Relaxed structures: Ir(111) on BeAl2O4(100) (olivine structure)

The metal film is strained to fit the substrate, and the learned potential PET-MAD placed it. DFT then relaxed the substrate's upper half and the film's two nearest planes, with the rest of the film rigid.

The substrate's slab alone (32 Al, 16 Be and 64 O atoms), relaxed in r2SCAN+rVV10:
112
Lattice="-5.464 4.4155 0 -10.9279 -8.831 0 0 0 28.0005" pbc="T T F"
O -13.579 -5.5 5.5
O -11.011 -5.501 5.5
O -8.115 -5.5 5.5
Al -15.027 -4.686 5.519
Al -9.563 -4.686 5.519
O -11.011 -1.085 5.5
O -8.115 -1.085 5.5
O -5.548 -1.085 5.5
O -2.651 -1.085 5.5
Al -9.563 -0.271 5.519
Al -4.099 -0.271 5.519
O -5.548 3.33 5.5
Be -12.295 -4.747 6.069
Be -6.831 -4.747 6.069
Be -6.831 -0.331 6.069
Be -1.367 -0.331 6.069
O -12.295 -7.661 6.333
O -12.295 -3.246 6.333
O -6.831 -3.246 6.333
O -6.831 1.17 6.333
O -9.563 -7.681 6.449
O -9.563 -3.266 6.449
O -4.099 -3.266 6.449
O -4.099 1.15 6.449
Al -13.592 -6.652 7.04
Al -10.998 -6.652 7.04
Al -13.592 -2.237 7.04
Al -10.998 -2.237 7.04
Al -8.128 -2.237 7.04
Al -5.534 -2.237 7.04
Al -8.128 2.179 7.04
Al -5.534 2.179 7.04
O -12.295 -5.509 7.7
O -6.831 -5.509 7.7
O -6.831 -1.093 7.7
O -1.367 -1.093 7.7
O -9.563 -5.653 7.851
O -9.563 -1.238 7.851
O -4.099 -1.238 7.851
O -4.099 3.178 7.851
Be -15.027 -4.114 8.078
Be -9.563 -4.114 8.078
Be -9.563 0.302 8.078
Be -4.099 0.302 8.078
O -10.833 -7.742 8.639
O -13.757 -3.327 8.639
O -10.833 -3.327 8.639
O -8.293 -3.327 8.639
O -5.369 -3.327 8.639
O -8.293 1.089 8.639
O -5.369 1.089 8.639
O -2.829 1.089 8.639
Al -12.294 -4.392 9.202
Al -6.83 -4.392 9.202
Al -6.83 0.024 9.202
Al -1.366 0.024 9.202
Al -9.563 -6.605 9.655
Al -9.563 -2.189 9.655
Al -4.099 -2.189 9.655
Al -4.099 2.226 9.655
O -13.565 -5.536 10.2
O -11.025 -5.537 10.2
O -8.101 -5.536 10.2
O -11.025 -1.121 10.2
O -8.101 -1.121 10.2
O -5.561 -1.121 10.2
O -2.637 -1.121 10.2
O -5.561 3.295 10.2
Be -12.295 -6.324 10.757
Be -12.295 -1.909 10.757
Be -6.831 -1.909 10.757
Be -6.831 2.507 10.757
O -12.295 -3.447 10.988
O -6.831 -3.447 10.988
O -6.831 0.968 10.988
O -1.367 0.968 10.988
O -9.563 -7.722 11.142
O -9.563 -3.306 11.142
O -4.099 -3.306 11.142
O -4.099 1.109 11.142
Al -16.325 -4.449 11.8
Al -13.728 -4.449 11.8
Al -10.861 -4.449 11.8
Al -8.264 -4.449 11.8
Al -10.861 -0.033 11.8
Al -8.264 -0.033 11.8
Al -5.397 -0.033 11.8
Al -2.801 -0.033 11.8
O -12.295 -5.476 12.392
O -6.831 -5.476 12.392
O -6.831 -1.06 12.392
O -1.367 -1.06 12.392
O -15.027 -5.458 12.506
O -9.563 -5.458 12.506
O -9.563 -1.042 12.506
O -4.099 -1.042 12.506
Be -9.563 -6.958 12.776
Be -9.563 -2.543 12.776
Be -4.099 -2.543 12.776
Be -4.099 1.873 12.776
O -10.847 -7.712 13.341
Al -12.295 -6.898 13.319
O -13.743 -3.297 13.341
O -10.847 -3.296 13.341
O -8.279 -3.297 13.341
O -5.383 -3.297 13.341
Al -12.295 -2.482 13.319
Al -6.831 -2.482 13.319
O -8.279 1.119 13.341
O -5.383 1.119 13.341
O -2.815 1.119 13.341
Al -6.831 1.933 13.319

The strained film alone (60 Ir atoms), relaxed in r2SCAN+rVV10:
60
Lattice="-5.464 4.4155 0 -10.9279 -8.831 0 0 0 28.0005" pbc="T T F"
Ir -11.178 -6.903 15.692
Ir -13.728 -6.02 15.692
Ir -8.992 -5.137 15.692
Ir -11.542 -4.254 15.692
Ir -14.092 -3.371 15.692
Ir -6.807 -3.371 15.692
Ir -9.357 -2.488 15.692
Ir -11.906 -1.605 15.692
Ir -4.621 -1.605 15.692
Ir -7.171 -0.722 15.692
Ir -9.721 0.161 15.692
Ir -2.435 0.161 15.692
Ir -4.985 1.045 15.692
Ir -7.535 1.928 15.692
Ir -5.35 3.694 15.692
Ir -9.624 -6.586 17.858
Ir -12.174 -5.703 17.858
Ir -14.724 -4.82 17.858
Ir -7.439 -4.82 17.858
Ir -9.988 -3.937 17.858
Ir -12.538 -3.054 17.858
Ir -5.253 -3.054 17.858
Ir -7.803 -2.171 17.858
Ir -10.353 -1.288 17.858
Ir -3.067 -1.288 17.858
Ir -5.617 -0.405 17.858
Ir -8.167 0.478 17.858
Ir -0.882 0.478 17.858
Ir -3.432 1.362 17.858
Ir -5.981 2.245 17.858
Ir -10.255 -8.037 20.028
Ir -12.805 -7.154 20.028
Ir -8.07 -6.271 20.028
Ir -10.62 -5.388 20.028
Ir -13.169 -4.505 20.028
Ir -5.884 -4.505 20.028
Ir -8.434 -3.622 20.028
Ir -10.984 -2.739 20.028
Ir -3.699 -2.739 20.028
Ir -6.248 -1.856 20.028
Ir -8.798 -0.972 20.028
Ir -1.513 -0.973 20.028
Ir -4.063 -0.089 20.028
Ir -6.613 0.794 20.028
Ir -4.427 2.56 20.028
Ir -11.227 -6.86 22.241
Ir -13.776 -5.977 22.241
Ir -9.041 -5.094 22.241
Ir -11.591 -4.21 22.241
Ir -14.141 -3.327 22.241
Ir -6.855 -3.327 22.241
Ir -9.405 -2.444 22.241
Ir -11.955 -1.561 22.241
Ir -4.67 -1.561 22.241
Ir -7.22 -0.678 22.241
Ir -9.77 0.205 22.241
Ir -2.484 0.205 22.241
Ir -5.034 1.088 22.241
Ir -7.584 1.971 22.241
Ir -5.398 3.737 22.241
